Relaxed surfaces of Sc5Sb5S2Ba2Pt4 (I-4m2)

Miller indices refer to the conventional cell with roughly a = 4.5 Å, c = 44.4 Å. A slab's termination, or an adsorbate's site, needn't be the most stable one. Unless it was free, the lattice is the bulk crystal's, which may come from another functional.

A (001) slab with Ba2S2 beyond the crystal's formula (4 Ba, 4 Pt, 4 S, 5 Sb and 5 Sc atoms), relaxed in r2SCAN:
22
Lattice="4.4539 0 0 0 4.4539 0 0 0 41.5855" pbc="T T F"
S 0 0 8.042
Ba 2.227 2.227 8.129
Ba 0 0 11.204
S 2.227 2.227 11.446
Sc 2.227 2.227 14.227
Sb 0 0 14.47
Pt 2.227 0 16.014
Sc 0 0 17.6
Sb 2.227 2.227 17.58
Pt 0 2.227 19.188
Sb 0 0 20.793
Sc 2.227 2.227 20.793
Pt 2.227 0 22.398
Sc 0 0 23.985
Sb 2.227 2.227 24.006
Pt 0 2.227 25.571
Sb 0 0 27.115
Sc 2.227 2.227 27.358
S 2.227 2.227 30.139
Ba 0 0 30.382
S 0 0 33.544
Ba 2.227 2.227 33.457

A (001) slab (2 Ba, 4 Pt, 2 S, 5 Sb and 5 Sc atoms), relaxed in r2SCAN:
18
Lattice="4.4539 0 0 0 4.4539 0 0 0 34.972" pbc="T T F"
Ba 0 0 7.925
S 2.227 2.227 8.288
Sc 2.227 2.227 10.941
Sb 0 0 11.161
Pt 2.227 0 12.715
Sc 0 0 14.294
Sb 2.227 2.227 14.274
Pt 0 2.227 15.882
Sb 0 0 17.486
Sc 2.227 2.227 17.486
Pt 2.227 0 19.09
Sc 0 0 20.678
Sb 2.227 2.227 20.698
Pt 0 2.227 22.257
Sb 0 0 23.811
Sc 2.227 2.227 24.031
S 2.227 2.227 26.684
Ba 0 0 27.047
